Relaxed surfaces of InNMg2S4Zn2 (Pca21)

Miller indices refer to the conventional cell with roughly a = 6.6 Å, b = 39.0 Å, c = 6.2 Å. A slab's termination, or an adsorbate's site, needn't be the most stable one. Unless it was free, the lattice is the bulk crystal's, which may come from another functional.

A (010) slab (8 In, 16 Mg, 8 N, 32 S and 16 Zn atoms), relaxed in r2SCAN:
80
Lattice="6.1684 0 0 0 6.5761 0 0 0 51.4892" pbc="T T F"
S 2.115 0.451 7.055
S 5.199 2.838 7.055
Zn 0.023 0.929 7.668
Zn 3.108 2.359 7.668
Mg 5.888 3.84 9.138
Mg 2.803 6.024 9.138
S 2.154 3.692 9.292
S 5.238 6.172 9.292
S 2.086 0.518 11.222
S 5.17 2.77 11.222
Zn 5.94 0.591 11.307
Zn 2.855 2.698 11.307
S 2.165 3.719 13.293
Mg 5.913 3.817 13.266
Mg 2.829 6.047 13.266
S 5.25 6.145 13.293
S 2.081 0.541 15.301
Zn 5.937 0.573 15.3
Zn 2.853 2.715 15.3
S 5.165 2.747 15.301
S 2.163 3.739 17.298
Mg 5.911 3.8 17.343
Mg 2.827 6.064 17.343
S 5.247 6.125 17.298
Zn 5.929 0.541 19.296
Zn 2.845 2.747 19.296
S 2.075 0.569 19.369
S 5.159 2.719 19.369
S 2.162 3.807 21.289
S 5.246 6.057 21.289
Mg 5.86 3.657 21.501
Mg 2.776 6.207 21.501
N 2.23 0.599 23.223
N 5.314 2.689 23.223
In 0.038 0.697 23.32
In 3.122 2.591 23.32
N 2.274 3.868 24.901
In 6.148 3.884 24.859
In 3.064 5.98 24.859
N 5.358 5.996 24.901
N 2.274 0.58 26.588
In 6.148 0.596 26.63
In 3.064 2.692 26.63
N 5.358 2.708 26.588
In 0.038 3.985 28.169
In 3.122 5.879 28.169
N 2.23 3.887 28.267
N 5.314 5.977 28.267
Mg 5.86 0.369 29.988
Mg 2.776 2.919 29.988
S 2.162 0.519 30.201
S 5.246 2.769 30.201
S 2.075 3.858 32.12
S 5.159 6.007 32.12
Zn 5.929 3.829 32.193
Zn 2.845 6.035 32.193
Mg 5.911 0.512 34.147
Mg 2.827 2.776 34.147
S 2.163 0.451 34.191
S 5.247 2.837 34.191
S 2.081 3.829 36.189
Zn 5.937 3.861 36.189
Zn 2.853 6.003 36.189
S 5.165 6.035 36.189
S 2.165 0.431 38.196
Mg 5.913 0.529 38.223
Mg 2.829 2.759 38.223
S 5.25 2.857 38.196
Zn 5.94 3.879 40.182
Zn 2.855 5.986 40.182
S 2.086 3.806 40.267
S 5.17 6.058 40.267
S 2.154 0.404 42.197
S 5.238 2.884 42.197
Mg 5.888 0.552 42.351
Mg 2.803 2.736 42.351
Zn 0.023 4.217 43.822
Zn 3.108 5.647 43.822
S 2.115 3.739 44.434
S 5.199 6.126 44.434

A (100) slab (16 In, 32 Mg, 16 N, 64 S and 32 Zn atoms), relaxed in r2SCAN:
160
Lattice="6.1684 0 0 0 38.943 0 0 0 25.597" pbc="T T F"
S 5.261 24.384 6.904
S 5.27 28.404 6.89
S 5.343 8.541 7.018
S 5.351 12.533 7.002
S 5.345 16.499 7.048
S 5.222 20.35 6.969
S 5.247 32.462 6.982
S 5.284 4.517 7.295
Mg 3.083 8.512 7.594
Mg 3.095 12.549 7.587
Mg 3.08 16.589 7.605
Zn 3.198 24.436 7.629
Zn 3.205 28.39 7.611
Zn 3.158 20.489 7.699
Zn 3.197 32.356 7.734
N 5.298 36.306 7.762
N 5.273 0.864 7.884
Mg 2.982 4.332 7.914
In 3.307 36.453 7.952
In 3.229 0.901 8.063
Zn 5.854 10.544 8.113
Zn 5.856 14.507 8.135
Mg 5.868 22.387 8.108
Mg 5.884 26.397 8.069
Mg 5.878 30.409 8.081
Zn 5.84 6.603 8.2
Zn 5.845 18.471 8.158
S 2.182 26.415 8.226
S 2.174 30.357 8.23
Mg 5.839 34.46 8.222
S 2.05 10.537 8.327
S 2.053 14.558 8.339
S 2.162 22.478 8.258
S 2.039 6.508 8.356
S 2.044 18.616 8.378
S 2.132 34.279 8.419
N 2.189 2.647 8.699
In 6.15 2.596 8.706
In 6.106 38.021 8.668
N 2.183 38.073 8.742
S 5.144 10.567 10.401
S 5.148 14.546 10.421
S 5.137 6.579 10.468
Zn 2.829 10.58 10.547
S 5.142 18.57 10.452
S 5.239 22.434 10.536
S 5.251 26.384 10.499
S 5.247 30.328 10.508
Zn 2.826 6.655 10.567
Zn 2.832 14.525 10.559
Zn 2.824 18.494 10.61
Mg 2.803 22.392 10.648
Mg 2.817 26.385 10.621
Mg 2.815 30.35 10.618
In 3.095 2.576 10.725
N 5.271 2.697 10.747
S 5.217 34.277 10.682
N 5.29 38.067 10.809
Mg 2.743 34.512 10.87
In 3.038 38.04 10.85
Mg 5.814 4.482 11.538
S 2.133 8.617 11.628
Mg 5.862 8.586 11.602
S 2.144 12.55 11.629
Mg 5.869 12.551 11.592
S 2.141 16.499 11.627
Mg 5.867 16.546 11.597
Zn 5.881 20.451 11.616
Zn 5.891 24.418 11.617
Zn 5.894 28.357 11.613
In 6.082 0.939 11.747
S 2.112 4.707 11.679
S 2.047 32.336 11.736
Zn 5.89 32.264 11.666
N 2.198 0.906 11.78
S 2.042 20.365 11.757
S 2.049 24.398 11.767
S 2.051 28.365 11.77
N 2.177 36.269 11.76
In 6.149 36.37 11.841
N 5.282 0.906 13.817
S 5.127 20.365 13.84
S 5.133 24.398 13.83
S 5.135 28.365 13.827
N 5.262 36.269 13.837
In 3.064 36.37 13.756
In 2.998 0.939 13.85
S 5.197 4.707 13.918
Zn 2.806 32.264 13.931
S 5.132 32.336 13.861
Mg 2.778 8.586 13.995
S 5.217 8.617 13.969
S 5.228 12.55 13.968
Mg 2.785 12.551 14.005
Mg 2.783 16.546 14
S 5.225 16.499 13.97
Zn 2.796 20.451 13.981
Zn 2.807 24.418 13.98
Zn 2.81 28.357 13.984
Mg 2.73 4.482 14.059
Mg 5.828 34.512 14.727
In 6.122 38.04 14.747
N 2.187 2.697 14.85
N 2.205 38.067 14.789
In 0.011 2.576 14.872
Mg 5.887 22.392 14.949
S 2.133 34.277 14.915
Zn 5.91 6.655 15.03
Zn 5.913 10.58 15.05
Zn 5.916 14.525 15.038
Zn 5.908 18.494 14.987
Mg 5.902 26.385 14.976
Mg 5.899 30.35 14.979
S 2.052 6.579 15.129
S 2.058 18.57 15.145
S 2.155 22.434 15.061
S 2.167 26.384 15.098
S 2.163 30.328 15.089
S 2.06 10.567 15.196
S 2.064 14.546 15.176
In 3.066 2.596 16.891
N 5.273 2.647 16.898
In 3.022 38.021 16.929
N 5.267 38.073 16.855
S 5.123 6.508 17.241
S 5.129 18.616 17.219
S 5.216 34.279 17.178
S 5.134 10.537 17.27
S 5.137 14.558 17.258
S 5.246 22.478 17.339
Zn 2.756 6.603 17.397
Zn 2.761 18.471 17.44
S 5.266 26.415 17.371
S 5.258 30.357 17.368
Mg 2.755 34.46 17.375
In 0.144 0.901 17.534
Zn 2.77 10.544 17.484
Zn 2.771 14.507 17.462
Mg 2.784 22.387 17.489
Mg 2.8 26.397 17.528
Mg 2.794 30.409 17.516
In 0.223 36.453 17.645
N 2.189 0.864 17.713
Mg 6.066 4.332 17.683
N 2.214 36.306 17.835
Zn 0.074 20.489 17.898
Zn 0.113 32.356 17.863
Mg 6.167 8.512 18.003
Mg 0.01 12.549 18.01
Mg 6.164 16.589 17.992
Zn 0.114 24.436 17.969
Zn 0.121 28.39 17.986
S 2.2 4.517 18.302
S 2.261 16.499 18.549
S 2.259 8.541 18.579
S 2.267 12.533 18.595
S 2.138 20.35 18.628
S 2.163 32.462 18.615
S 2.177 24.384 18.693
S 2.186 28.404 18.707
